Relaxed point defects in Y2Ag2SnIn (P3m1)

Each is one defect in a periodic cell, named by the atoms that it adds and removes. Nearby atoms may have rearranged, and its site needn't be the most stable one. Unless it was free, the lattice is the bulk crystal's, which may come from another functional.

One Sn vacancy (Ag16In8Sn7Y16), relaxed in r2SCAN+rVV10:
47
Lattice="4.6819 8.1093 0 4.6819 -8.1093 0 0 0 -14.8883" pbc="T T T"
Y 4.682 0 -14.865
Ag 4.682 -5.406 -13.413
Ag 2.343 -1.351 -13.413
Ag 7.021 -1.351 -13.413
Ag 4.682 2.701 -13.413
In 4.682 -2.707 -12.828
In 2.337 1.354 -12.828
In 7.026 1.354 -12.828
In 4.682 5.406 -12.841
Y 4.682 0 -11.158
Y 2.345 4.057 -11.211
Y 7.019 4.057 -11.211
Y 4.682 8.105 -11.211
Ag 4.682 -2.757 -9.757
Ag 2.294 1.378 -9.757
Ag 7.069 1.378 -9.757
Ag 4.682 5.406 -9.8
Sn 2.322 -1.362 -9.06
Sn 7.042 -1.362 -9.06
Sn 4.682 2.725 -9.06
Y 4.682 -7.971 -7.474
Y 2.46 -4.124 -7.474
Y 6.904 -4.124 -7.474
Y 4.682 0 -7.453
Ag 2.317 -1.365 -6.048
Ag 7.046 -1.365 -6.048
Ag 4.682 2.73 -6.048
Ag 4.682 -5.406 -5.612
In 4.682 5.406 -5.471
In 4.682 -2.667 -5.414
In 2.372 1.334 -5.414
In 6.992 1.334 -5.414
Y 4.682 0 -3.753
Y 2.388 4.082 -3.768
Y 6.976 4.082 -3.768
Y 4.682 8.055 -3.768
Ag 4.682 -2.705 -2.388
Ag 2.339 1.353 -2.388
Ag 7.025 1.353 -2.388
Ag 4.682 5.406 -2.32
Sn 4.682 -5.406 -1.692
Sn 2.351 -1.346 -1.634
Sn 7.013 -1.346 -1.634
Sn 4.682 2.692 -1.634
Y 4.682 -8.099 -0.01
Y 2.35 -4.06 -0.01
Y 7.014 -4.06 -0.01
